Relaxed structures from a DFT study of the coincidence interface of B20 CoSi(001) with TiN(001)

They can include metastable forms and reference structures, such as a clean host or a free molecule. Learned potentials proposed many of the starting structures, and made any amorphous part.

A slab (Co30N36Si30Ti36), relaxed in r2SCAN with the first 18 atoms held:
132
Lattice="8.7644 0 0 0 8.7644 0 0 0 28.9103" pbc="T T F"
N 0 0 22.91
N 2.921 0 22.91
N 5.843 0 22.91
Ti 1.461 1.461 22.91
Ti 4.382 1.461 22.91
Ti 7.304 1.461 22.91
N 0 2.921 22.91
N 2.921 2.921 22.91
N 5.843 2.921 22.91
Ti 1.461 4.382 22.91
Ti 4.382 4.382 22.91
Ti 7.304 4.382 22.91
N 0 5.843 22.91
N 2.921 5.843 22.91
N 5.843 5.843 22.91
Ti 1.461 7.304 22.91
Ti 4.382 7.304 22.91
Ti 7.304 7.304 22.91
Si 8.089 1.697 7.343
Si 3.719 1.697 7.356
Co 0.135 3.885 7.398
Co 4.527 3.884 7.404
Si 3.722 6.08 7.372
Si 8.09 6.079 7.355
Co 0.136 8.26 7.4
Co 4.528 8.26 7.409
Si 2.33 3.822 7.961
Si 6.709 3.821 7.98
Si 2.33 8.201 7.963
Si 6.71 8.201 7.976
Co 1.481 1.663 8.17
Co 5.869 1.667 8.202
Co 1.485 6.047 8.183
Co 5.873 6.053 8.221
Co 3.64 0.751 9.476
Co 7.994 0.752 9.475
Si 0.109 2.977 9.473
Si 4.516 2.987 9.492
Co 3.639 5.139 9.491
Co 7.993 5.14 9.489
Si 0.106 7.356 9.481
Si 4.518 7.369 9.512
Si 1.496 0.765 10.256
Si 5.868 0.784 10.318
Co 2.379 2.92 10.306
Si 1.496 5.165 10.273
Si 5.87 5.18 10.348
Co 2.383 7.303 10.339
Co 6.747 2.951 10.374
Co 6.743 7.32 10.41
Co 0.165 3.857 11.6
Co 0.165 8.235 11.595
Si 3.684 1.594 11.709
Si 8.026 1.596 11.685
Co 4.543 3.847 11.655
Si 3.705 6.013 11.745
Si 8.031 5.991 11.715
Co 4.561 8.228 11.679
Si 2.317 3.786 12.408
Co 1.447 1.675 12.459
Co 5.832 1.672 12.544
Co 1.44 6.033 12.493
Si 2.305 8.164 12.47
Si 6.65 3.814 12.583
Co 5.822 6.012 12.643
Si 6.632 8.222 12.63
Co 3.56 0.647 13.844
Co 8.093 0.765 13.83
Si 0.032 2.938 13.755
Co 3.535 5.007 13.833
Co 8.114 5.082 13.825
Si 0.094 7.377 13.775
Si 4.503 2.892 13.858
Si 4.551 7.32 14.122
Si 1.496 0.918 14.577
Si 1.481 4.883 14.596
Co 2.085 7.253 14.735
Co 6.894 7.27 14.738
Ti 3.052 2.922 15.974
Ti 5.807 0.017 16.384
N 1.486 1.461 16.42
Ti 8.715 2.934 16.416
Ti 8.701 5.89 16.413
Ti 8.689 8.713 16.374
N 1.491 4.38 16.491
Ti 5.827 5.813 16.466
Ti 3.013 0.009 16.565
N 7.267 1.461 16.591
Ti 5.82 2.917 16.643
N 7.273 4.368 16.569
Ti 3.008 5.809 16.602
N 1.498 7.301 16.599
N 7.252 7.304 16.6
N 4.383 1.492 16.664
N 4.382 4.352 16.673
N 4.396 7.296 16.712
N 0.004 0.004 18.617
Ti 1.466 1.479 18.639
N 0 2.917 18.614
Ti 1.465 4.363 18.647
N 0.002 5.839 18.622
Ti 1.446 7.308 18.641
N 2.917 0 18.676
N 5.845 0.005 18.656
Ti 7.319 1.444 18.681
Ti 4.364 1.475 18.713
N 2.91 2.918 18.694
N 5.851 2.918 18.68
Ti 4.36 4.36 18.726
Ti 7.327 4.385 18.688
N 2.917 5.842 18.686
N 5.848 5.834 18.659
Ti 4.394 7.307 18.736
Ti 7.299 7.308 18.689
Ti 0.001 0.003 20.815
Ti 5.846 0 20.826
N 1.458 1.462 20.843
Ti 0 2.919 20.774
Ti 2.914 2.92 20.837
Ti 5.85 2.92 20.782
Ti 0.002 5.84 20.81
Ti 2.915 5.845 20.801
Ti 5.847 5.842 20.818
N 1.456 7.304 20.838
N 7.307 7.303 20.844
Ti 2.915 8.762 20.801
N 4.38 1.46 20.879
N 7.307 1.46 20.863
N 1.457 4.379 20.85
N 4.381 4.38 20.883
N 7.307 4.381 20.866
N 4.382 7.304 20.881

A slab (Co31N36Si31Ti36), relaxed in r2SCAN with the first 18 atoms held:
134
Lattice="8.7644 0 0 0 8.7644 0 0 0 28.9103" pbc="T T F"
N 0 0 22.91
N 2.921 0 22.91
N 5.843 0 22.91
Ti 1.461 1.461 22.91
Ti 4.382 1.461 22.91
Ti 7.304 1.461 22.91
N 0 2.921 22.91
N 2.921 2.921 22.91
N 5.843 2.921 22.91
Ti 1.461 4.382 22.91
Ti 4.382 4.382 22.91
Ti 7.304 4.382 22.91
N 0 5.843 22.91
N 2.921 5.843 22.91
N 5.843 5.843 22.91
Ti 1.461 7.304 22.91
Ti 4.382 7.304 22.91
Ti 7.304 7.304 22.91
Co 0.535 0.176 7.146
Si 4.116 2.374 7.118
Si 8.491 2.374 7.097
Co 0.535 4.557 7.146
Si 4.115 6.758 7.113
Si 8.488 6.756 7.095
Co 4.923 0.176 7.159
Co 4.924 4.558 7.157
Si 2.727 0.116 7.716
Si 7.108 0.115 7.723
Si 2.727 4.498 7.71
Si 7.108 4.495 7.721
Co 1.883 2.339 7.931
Co 1.88 6.725 7.927
Co 6.27 2.345 7.953
Co 6.265 6.727 7.954
Co 4.032 1.434 9.243
Co 8.399 1.433 9.228
Si 0.508 3.653 9.229
Si 4.918 3.66 9.249
Co 4.03 5.815 9.234
Co 8.394 5.81 9.224
Si 0.511 8.039 9.227
Si 4.906 8.048 9.254
Si 1.892 1.441 10.027
Si 1.883 5.835 10.012
Si 6.268 1.462 10.068
Co 2.779 3.595 10.065
Co 7.147 3.607 10.148
Si 6.268 5.845 10.064
Co 2.769 7.982 10.085
Co 7.145 7.997 10.108
Co 0.545 0.134 11.371
Co 4.967 0.146 11.42
Si 8.456 2.283 11.449
Co 0.577 4.526 11.371
Co 4.972 4.532 11.404
Si 8.432 6.656 11.428
Si 4.081 2.293 11.509
Si 4.093 6.693 11.475
Si 2.737 4.491 12.123
Si 2.708 0.073 12.229
Co 1.838 2.284 12.222
Si 7.083 0.052 12.296
Co 6.231 2.343 12.336
Si 7.066 4.513 12.341
Co 6.225 6.701 12.314
Co 1.824 6.756 12.255
Co 3.966 1.253 13.621
Co 8.465 1.381 13.598
Co 3.987 5.77 13.574
Co 8.475 5.774 13.552
Si 0.467 7.997 13.588
Si 0.533 3.607 13.66
Si 5.02 3.766 13.794
Si 4.905 7.899 13.783
Co 2.806 3.511 14.202
Si 1.846 5.621 14.19
Si 6.329 1.431 14.387
Si 1.819 1.465 14.471
Co 7.19 3.684 14.569
Co 7.186 7.876 14.557
Ti 5.818 5.816 15.839
Ti 0.012 5.844 16.206
Ti 0.004 0.016 16.35
Ti 2.966 2.954 16.431
N 7.275 4.389 16.421
N 7.263 7.281 16.438
Ti 2.953 0.006 16.542
Ti 5.798 0.034 16.476
N 1.492 1.471 16.504
Ti 0.003 2.894 16.477
Ti 2.961 5.819 16.458
Ti 5.825 2.889 16.554
N 1.454 7.318 16.577
N 4.398 7.281 16.585
N 4.351 1.478 16.718
N 1.413 4.392 16.689
N 4.437 4.408 16.664
N 7.351 1.447 16.751
N 8.758 2.929 18.649
N 8.751 5.847 18.633
Ti 1.437 7.29 18.631
Ti 7.294 7.28 18.598
N 2.92 8.749 18.646
N 0.002 8.751 18.632
Ti 7.316 1.443 18.694
Ti 1.468 1.457 18.673
Ti 4.377 1.462 18.724
N 2.918 2.933 18.668
N 5.857 2.927 18.68
Ti 1.453 4.398 18.663
Ti 4.397 4.406 18.696
Ti 7.299 4.416 18.651
N 2.92 5.849 18.661
N 5.852 5.846 18.706
Ti 4.401 7.278 18.658
N 5.847 8.752 18.66
Ti 2.918 2.926 20.822
Ti 5.849 2.923 20.816
Ti 8.763 2.926 20.801
N 7.306 4.386 20.835
Ti 2.918 5.847 20.808
Ti 5.85 5.845 20.828
Ti 8.763 5.846 20.822
N 1.459 7.303 20.849
N 7.305 7.3 20.832
Ti -0.001 8.758 20.814
Ti 2.92 8.759 20.778
Ti 5.847 8.76 20.82
N 1.459 1.459 20.86
N 4.383 1.46 20.88
N 7.307 1.459 20.869
N 1.459 4.385 20.864
N 4.385 4.387 20.874
N 4.385 7.301 20.866

A slab (Co32N36Si32Ti36), relaxed in r2SCAN with the first 18 atoms held:
136
Lattice="8.7644 0 0 0 8.7644 0 0 0 28.9103" pbc="T T F"
N 0 0 22.91
N 2.921 0 22.91
N 5.843 0 22.91
Ti 1.461 1.461 22.91
Ti 4.382 1.461 22.91
Ti 7.304 1.461 22.91
N 0 2.921 22.91
N 2.921 2.921 22.91
N 5.843 2.921 22.91
Ti 1.461 4.382 22.91
Ti 4.382 4.382 22.91
Ti 7.304 4.382 22.91
N 0 5.843 22.91
N 2.921 5.843 22.91
N 5.843 5.843 22.91
Ti 1.461 7.304 22.91
Ti 4.382 7.304 22.91
Ti 7.304 7.304 22.91
Si 3.425 3.122 6.844
Si 7.805 3.122 6.838
Si 3.424 7.504 6.834
Si 7.803 7.506 6.829
Co 4.232 0.926 6.883
Co 8.613 0.927 6.879
Co 4.232 5.301 6.884
Co 8.613 5.303 6.881
Si 2.039 0.865 7.449
Si 6.42 0.865 7.449
Si 2.038 5.243 7.446
Si 6.418 5.243 7.448
Co 1.197 3.092 7.677
Co 5.577 3.094 7.683
Co 1.193 7.472 7.662
Co 5.575 7.472 7.669
Si 4.215 0.026 8.968
Si 8.598 0.026 8.96
Co 3.336 2.183 8.971
Co 7.716 2.185 8.967
Si 4.211 4.411 8.982
Si 8.589 4.407 8.969
Co 3.335 6.559 8.958
Co 7.709 6.559 8.955
Si 1.203 2.211 9.781
Si 5.577 2.211 9.787
Co 2.079 4.349 9.842
Si 1.199 6.572 9.755
Si 5.572 6.579 9.776
Co 2.083 8.737 9.821
Co 6.462 8.739 9.824
Co 6.455 4.352 9.851
Co 4.265 0.893 11.118
Co 8.659 0.892 11.109
Co 4.255 5.269 11.145
Co 8.644 5.26 11.118
Si 7.78 3.04 11.184
Si 3.396 3.05 11.21
Si 3.379 7.416 11.193
Si 7.757 7.412 11.159
Si 2.05 0.856 11.946
Si 6.401 0.858 11.944
Si 2.01 5.212 12.003
Si 6.384 5.206 12.013
Co 1.152 7.43 11.951
Co 5.506 7.45 11.995
Co 1.168 3.106 12.055
Co 5.523 3.107 12.053
Co 7.76 2.148 13.279
Co 3.353 2.181 13.347
Co 7.732 6.508 13.261
Si 8.608 8.747 13.345
Si 8.575 4.374 13.413
Co 3.305 6.459 13.35
Si 4.227 0 13.531
Si 4.181 4.356 13.583
Co 2.054 8.689 14.026
Si 1.184 2.037 14.124
Si 5.584 2.107 14.119
Si 5.555 6.529 14.097
Si 1.141 6.627 14.11
Co 6.452 8.676 14.062
Co 6.521 4.323 14.381
Co 1.839 4.331 14.514
Ti 0.009 8.76 16.009
Ti 5.871 0.005 16.328
Ti 8.742 2.918 16.364
N 7.253 4.378 16.377
Ti 8.752 5.839 16.393
Ti 2.956 5.857 16.413
Ti 2.926 0.004 16.487
Ti 2.956 2.911 16.459
N 1.476 4.377 16.484
N 1.442 1.45 16.626
N 4.378 1.429 16.61
Ti 5.825 2.922 16.602
N 4.37 4.388 16.632
Ti 5.838 5.84 16.583
N 1.448 7.313 16.627
N 4.374 7.334 16.625
N 7.344 7.318 16.65
N 7.337 1.445 16.652
Ti 1.433 1.46 18.645
N -0.001 2.928 18.624
N 2.912 2.915 18.625
Ti 1.458 4.383 18.619
N 0.001 5.837 18.622
N 2.912 5.851 18.623
Ti 1.437 7.304 18.639
N 0.008 0 18.71
N 2.91 0.001 18.664
Ti 7.325 1.437 18.671
Ti 4.392 1.455 18.68
N 5.85 2.922 18.678
Ti 4.361 4.386 18.697
Ti 7.315 4.382 18.651
N 5.85 5.845 18.674
Ti 4.388 7.31 18.68
Ti 7.327 7.329 18.668
N 5.85 8.763 18.671
Ti 2.919 0.001 20.805
Ti 5.841 -0.001 20.828
Ti 0.004 2.926 20.815
Ti 2.915 2.921 20.798
Ti 5.845 2.919 20.788
N 1.46 4.382 20.824
N 7.306 4.382 20.835
Ti 0.005 5.84 20.81
Ti 2.913 5.844 20.808
Ti 5.847 5.847 20.791
Ti 0.004 8.763 20.839
N 1.459 1.46 20.86
N 4.381 1.462 20.867
N 7.308 1.461 20.867
N 4.382 4.384 20.869
N 1.46 7.306 20.86
N 4.381 7.303 20.867
N 7.308 7.304 20.866

A slab (Co32N36Si32Ti36), relaxed in r2SCAN with the first 18 atoms held:
136
Lattice="8.7644 0 0 0 8.7644 0 0 0 28.9103" pbc="T T F"
N 0 0 22.91
N 2.921 0 22.91
N 5.843 0 22.91
Ti 1.461 1.461 22.91
Ti 4.382 1.461 22.91
Ti 7.304 1.461 22.91
N 0 2.921 22.91
N 2.921 2.921 22.91
N 5.843 2.921 22.91
Ti 1.461 4.382 22.91
Ti 4.382 4.382 22.91
Ti 7.304 4.382 22.91
N 0 5.843 22.91
N 2.921 5.843 22.91
N 5.843 5.843 22.91
Ti 1.461 7.304 22.91
Ti 4.382 7.304 22.91
Ti 7.304 7.304 22.91
Co 0.222 1.732 6.905
Co 4.608 1.733 6.907
Si 3.8 3.936 6.862
Si 8.179 3.934 6.856
Co 0.224 6.117 6.908
Co 4.609 6.118 6.911
Si 3.801 8.313 6.87
Si 8.179 8.311 6.861
Si 2.413 1.671 7.468
Si 6.793 1.671 7.474
Si 2.415 6.057 7.476
Si 6.796 6.057 7.478
Co 1.569 3.901 7.69
Co 5.952 3.904 7.701
Co 1.57 8.28 7.697
Co 5.954 8.284 7.707
Si 0.197 0.827 8.989
Si 4.593 0.838 8.999
Co 3.713 2.991 8.984
Co 8.085 2.987 8.979
Si 0.204 5.221 8.993
Si 4.593 5.226 9.002
Co 3.715 7.375 8.999
Co 8.088 7.371 8.993
Co 2.456 0.776 9.843
Si 1.572 3.005 9.779
Si 5.956 3.016 9.801
Co 2.452 5.173 9.845
Si 1.574 7.393 9.804
Si 5.955 7.398 9.821
Co 6.835 0.767 9.879
Co 6.836 5.179 9.869
Co 0.254 1.683 11.13
Co 4.656 1.695 11.149
Si 8.143 3.848 11.173
Si 3.763 3.864 11.188
Co 0.245 6.081 11.156
Co 4.656 6.086 11.168
Si 3.776 8.239 11.228
Si 8.144 8.21 11.238
Si 2.396 1.622 11.962
Si 6.778 1.629 12.015
Co 1.515 3.883 11.979
Co 5.905 3.935 12.02
Si 2.397 6.037 11.999
Co 1.517 8.25 12.036
Si 6.797 6.041 12.064
Co 5.924 8.277 12.101
Co 3.674 2.935 13.274
Co 8.091 2.951 13.259
Co 3.732 7.337 13.326
Si 0.209 5.164 13.425
Co 8.149 7.33 13.439
Si 0.205 0.811 13.464
Si 4.598 0.787 13.578
Si 4.6 5.207 13.557
Si 1.491 2.92 14.04
Si 5.83 2.945 14
Co 2.402 0.727 14.145
Co 2.401 5.124 14.137
Si 5.996 7.351 14.223
Co 6.859 5.018 14.337
Si 1.604 7.328 14.251
Co 6.845 0.906 14.395
Ti 2.914 2.907 16.134
Ti 0.018 5.859 16.077
Ti 0.02 8.75 16.123
N 7.304 1.415 16.418
N 7.31 4.426 16.433
Ti 2.935 5.826 16.439
Ti 2.94 0.024 16.461
Ti 0.017 2.931 16.492
Ti 5.852 2.913 16.544
Ti 5.839 5.896 16.486
Ti 5.833 8.71 16.517
N 1.428 1.466 16.647
N 4.378 1.471 16.633
N 1.428 4.392 16.638
N 4.374 4.374 16.628
N 1.465 7.298 16.55
N 4.331 7.302 16.641
N 7.387 7.299 16.685
Ti 1.455 1.468 18.634
N 5.851 2.923 18.649
N 8.757 2.924 18.63
Ti 1.458 4.38 18.631
N 5.848 5.841 18.646
N 0.008 0.005 18.673
N 2.912 0.001 18.653
N 5.849 0.002 18.654
Ti 7.32 1.437 18.654
Ti 4.363 1.476 18.681
N 2.913 2.924 18.681
Ti 4.362 4.371 18.668
Ti 7.319 4.409 18.654
N 0.009 5.839 18.685
N 2.912 5.843 18.657
Ti 1.439 7.303 18.674
Ti 4.384 7.302 18.684
Ti 7.34 7.301 18.663
Ti 0.004 0.003 20.829
Ti 2.919 0.003 20.806
N 7.307 1.462 20.842
Ti 0.002 2.922 20.784
Ti 2.916 2.922 20.839
Ti 5.843 2.924 20.78
N 7.307 4.382 20.844
Ti 0.003 5.84 20.83
Ti 2.919 5.842 20.808
Ti 5.845 5.843 20.803
Ti 5.845 8.763 20.802
N 1.46 1.46 20.862
N 4.382 1.463 20.867
N 1.461 4.384 20.863
N 4.381 4.381 20.865
N 1.461 7.304 20.855
N 4.382 7.304 20.867
N 7.308 7.304 20.867

A slab (Co33N36Si33Ti36), relaxed in r2SCAN with the first 18 atoms held:
138
Lattice="8.7644 0 0 0 8.7644 0 0 0 28.9103" pbc="T T F"
N 0 0 22.91
N 2.921 0 22.91
N 5.843 0 22.91
Ti 1.461 1.461 22.91
Ti 4.382 1.461 22.91
Ti 7.304 1.461 22.91
N 0 2.921 22.91
N 2.921 2.921 22.91
N 5.843 2.921 22.91
Ti 1.461 4.382 22.91
Ti 4.382 4.382 22.91
Ti 7.304 4.382 22.91
N 0 5.843 22.91
N 2.921 5.843 22.91
N 5.843 5.843 22.91
Ti 1.461 7.304 22.91
Ti 4.382 7.304 22.91
Ti 7.304 7.304 22.91
Si 4.178 1.83 6.502
Si 8.561 1.828 6.521
Co 4.988 4.016 6.548
Si 4.179 6.216 6.503
Si 8.562 6.211 6.519
Co 0.602 4.012 6.567
Co 0.603 8.393 6.567
Co 4.989 8.397 6.552
Si 2.792 3.953 7.117
Si 7.174 3.953 7.133
Si 2.791 8.333 7.118
Si 7.175 8.334 7.131
Co 6.335 6.181 7.347
Co 1.947 1.799 7.352
Co 6.334 1.796 7.353
Co 1.948 6.184 7.352
Co 4.083 0.883 8.627
Co 8.472 0.884 8.645
Si 4.966 3.116 8.623
Co 4.08 5.28 8.626
Co 8.474 5.271 8.646
Si 4.969 7.5 8.637
Si 0.582 3.115 8.657
Si 0.58 7.496 8.66
Si 6.35 5.3 9.448
Si 1.94 0.906 9.462
Si 6.345 0.904 9.452
Co 2.827 3.061 9.496
Co 7.227 3.056 9.529
Si 1.942 5.296 9.462
Co 2.821 7.448 9.509
Co 7.219 7.429 9.529
Co 5.033 3.995 10.735
Si 4.135 1.727 10.807
Co 0.612 3.98 10.815
Si 4.163 6.161 10.815
Co 5.046 8.348 10.792
Co 0.623 8.35 10.82
Si 8.524 1.738 10.898
Si 8.519 6.116 10.915
Si 2.734 3.926 11.615
Co 6.298 1.727 11.684
Co 1.878 1.771 11.713
Si 7.185 3.94 11.691
Co 1.86 6.168 11.73
Co 6.317 6.187 11.73
Si 2.745 8.273 11.668
Si 7.181 8.292 11.695
Si 4.979 3.18 12.833
Co 4.041 5.291 12.844
Co 4.143 0.798 12.89
Co 8.498 0.811 13.052
Co 8.512 5.241 13.134
Si 5.016 7.447 13.183
Si 0.578 3.065 13.33
Si 0.566 7.449 13.28
Co 2.835 2.95 13.747
Si 1.964 0.797 13.833
Co 7.117 3.027 13.808
Co 2.797 7.433 13.838
Si 6.386 0.805 13.86
Si 2.001 5.209 13.895
Si 6.33 5.265 13.865
Co 7.172 7.404 14.327
Si 4.473 1.825 14.825
Co 4.72 4.103 14.892
Ti 0.023 5.817 15.959
Ti 2.903 5.85 16.44
N 7.343 7.285 16.372
Ti 8.753 0.003 16.542
Ti 2.811 2.961 16.502
Ti 5.873 5.867 16.491
N 4.386 7.295 16.539
Ti 2.859 8.696 16.498
Ti 5.884 8.736 16.458
N 4.35 1.44 16.562
N 7.329 1.447 16.643
N 1.438 1.451 16.573
Ti 0.003 2.92 16.592
Ti 5.985 2.94 16.617
N 1.422 4.396 16.571
N 7.373 4.434 16.638
N 1.406 7.264 16.613
N 4.386 4.396 16.667
N 2.92 5.846 18.649
N 5.848 5.849 18.647
N 2.913 8.747 18.634
N 0 8.751 18.635
N 5.847 8.751 18.629
Ti 1.471 1.447 18.683
Ti 4.376 1.45 18.651
Ti 7.304 1.439 18.716
N 0.003 2.919 18.667
N 2.912 2.922 18.652
N 5.857 2.927 18.68
Ti 1.453 4.411 18.698
Ti 4.376 4.386 18.652
Ti 7.332 4.418 18.707
N 0.002 5.848 18.718
Ti 1.446 7.276 18.673
Ti 4.376 7.303 18.655
Ti 7.32 7.282 18.711
Ti 0 0.002 20.789
Ti 0.001 2.919 20.789
Ti 2.919 2.919 20.81
Ti 5.844 2.924 20.805
N 4.381 4.382 20.842
Ti 0.001 5.839 20.841
Ti 2.927 5.844 20.818
Ti 5.836 5.846 20.812
N 7.305 7.301 20.846
Ti 2.924 8.757 20.788
Ti 5.837 8.76 20.802
N 1.463 1.457 20.867
N 4.382 1.459 20.852
N 7.302 1.458 20.871
N 1.462 4.383 20.867
N 7.305 4.385 20.874
N 1.46 7.301 20.865
N 4.381 7.303 20.851

A slab (Co34N36Si34Ti36), relaxed in r2SCAN with the first 18 atoms held:
140
Lattice="8.7644 0 0 0 8.7644 0 0 0 28.9103" pbc="T T F"
N 0 0 22.91
N 2.921 0 22.91
N 5.843 0 22.91
Ti 1.461 1.461 22.91
Ti 4.382 1.461 22.91
Ti 7.304 1.461 22.91
N 0 2.921 22.91
N 2.921 2.921 22.91
N 5.843 2.921 22.91
Ti 1.461 4.382 22.91
Ti 4.382 4.382 22.91
Ti 7.304 4.382 22.91
N 0 5.843 22.91
N 2.921 5.843 22.91
N 5.843 5.843 22.91
Ti 1.461 7.304 22.91
Ti 4.382 7.304 22.91
Ti 7.304 7.304 22.91
Si 7.039 3.472 6.237
Si 7.038 7.854 6.235
Co 3.464 1.269 6.3
Co 7.848 1.272 6.282
Si 2.658 3.467 6.254
Co 3.463 5.65 6.297
Co 7.847 5.654 6.282
Si 2.657 7.851 6.255
Si 1.271 1.209 6.865
Si 5.653 1.21 6.853
Si 1.27 5.59 6.863
Si 5.651 5.591 6.852
Co 0.43 3.437 7.081
Co 4.81 3.44 7.088
Co 0.428 7.819 7.083
Co 4.809 7.823 7.087
Si 3.448 0.373 8.395
Si 7.827 0.374 8.362
Co 2.573 2.524 8.378
Co 6.943 2.532 8.361
Si 3.445 4.752 8.391
Si 7.829 4.758 8.368
Co 2.571 6.904 8.376
Co 6.942 6.908 8.357
Co 5.691 0.325 9.244
Si 4.808 2.549 9.198
Si 0.444 2.55 9.18
Co 5.689 4.709 9.245
Si 0.439 6.924 9.18
Si 4.804 6.933 9.196
Co 1.32 0.31 9.256
Co 1.318 4.691 9.255
Co 7.882 1.25 10.491
Si 7.02 3.409 10.55
Co 7.89 5.615 10.517
Si 7 7.758 10.544
Co 3.482 1.23 10.562
Si 2.62 3.369 10.63
Co 3.485 5.606 10.551
Si 2.617 7.751 10.613
Si 1.262 1.169 11.408
Si 5.604 1.187 11.4
Co 0.41 3.427 11.433
Co 4.745 3.443 11.442
Si 1.269 5.551 11.419
Si 5.603 5.57 11.399
Co 0.376 7.751 11.418
Co 4.755 7.81 11.44
Si 7.797 0.416 12.624
Co 6.93 2.57 12.629
Co 6.986 6.852 12.652
Co 2.515 2.459 12.84
Si 7.839 4.777 12.838
Co 2.597 6.854 12.769
Si 3.441 0.263 12.935
Si 3.452 4.726 12.958
Co 1.162 0.159 13.526
Co 5.732 0.189 13.613
Si 0.239 2.723 13.589
Si 4.937 2.72 13.589
Co 5.671 4.806 13.621
Si 0.473 6.775 13.639
Si 4.796 6.874 13.612
Co 1.288 4.723 13.687
Si 7.314 7.732 14.663
Co 7.779 1.248 14.751
Co 3.942 1.381 14.871
Si 1.771 1.599 14.938
Ti 2.893 5.831 15.787
Ti 5.838 2.956 16.156
Ti 5.757 0.063 16.409
Ti 8.752 2.996 16.448
N 7.261 7.293 16.435
N 7.299 4.39 16.498
Ti 0.083 5.814 16.499
Ti 5.755 5.799 16.512
Ti 0.087 8.73 16.518
N 7.288 1.504 16.559
N 1.532 4.441 16.598
N 4.336 4.419 16.568
N 1.52 7.227 16.579
N 4.328 7.253 16.558
N 1.468 1.468 16.708
N 4.377 1.494 16.653
Ti 2.952 3.039 16.68
Ti 2.914 8.632 16.653
Ti 7.29 1.479 18.617
N 5.84 2.937 18.648
N 8.762 2.939 18.637
Ti 7.286 4.368 18.634
N 5.852 5.844 18.622
N 8.742 5.845 18.621
Ti 7.293 7.317 18.586
N 5.839 8.757 18.623
N 8.76 8.756 18.648
N 2.925 0 18.695
Ti 1.433 1.468 18.699
Ti 4.421 1.471 18.677
N 2.924 2.927 18.711
Ti 1.466 4.424 18.7
Ti 4.381 4.412 18.7
Ti 1.479 7.257 18.714
Ti 4.37 7.27 18.691
N 2.927 5.839 18.756
Ti 2.926 0.001 20.797
Ti 5.848 0.004 20.819
Ti 8.753 0.005 20.809
N 4.385 1.463 20.846
N 7.302 1.462 20.825
Ti 2.923 2.92 20.809
Ti 5.852 2.921 20.835
Ti 8.754 2.923 20.813
N 7.3 4.387 20.845
Ti 2.92 5.846 20.847
Ti 5.848 5.845 20.764
Ti 8.758 5.842 20.777
N 7.302 7.302 20.83
N 1.459 1.463 20.862
N 1.457 4.381 20.872
N 4.387 4.384 20.869
N 1.456 7.306 20.869
N 4.387 7.303 20.866
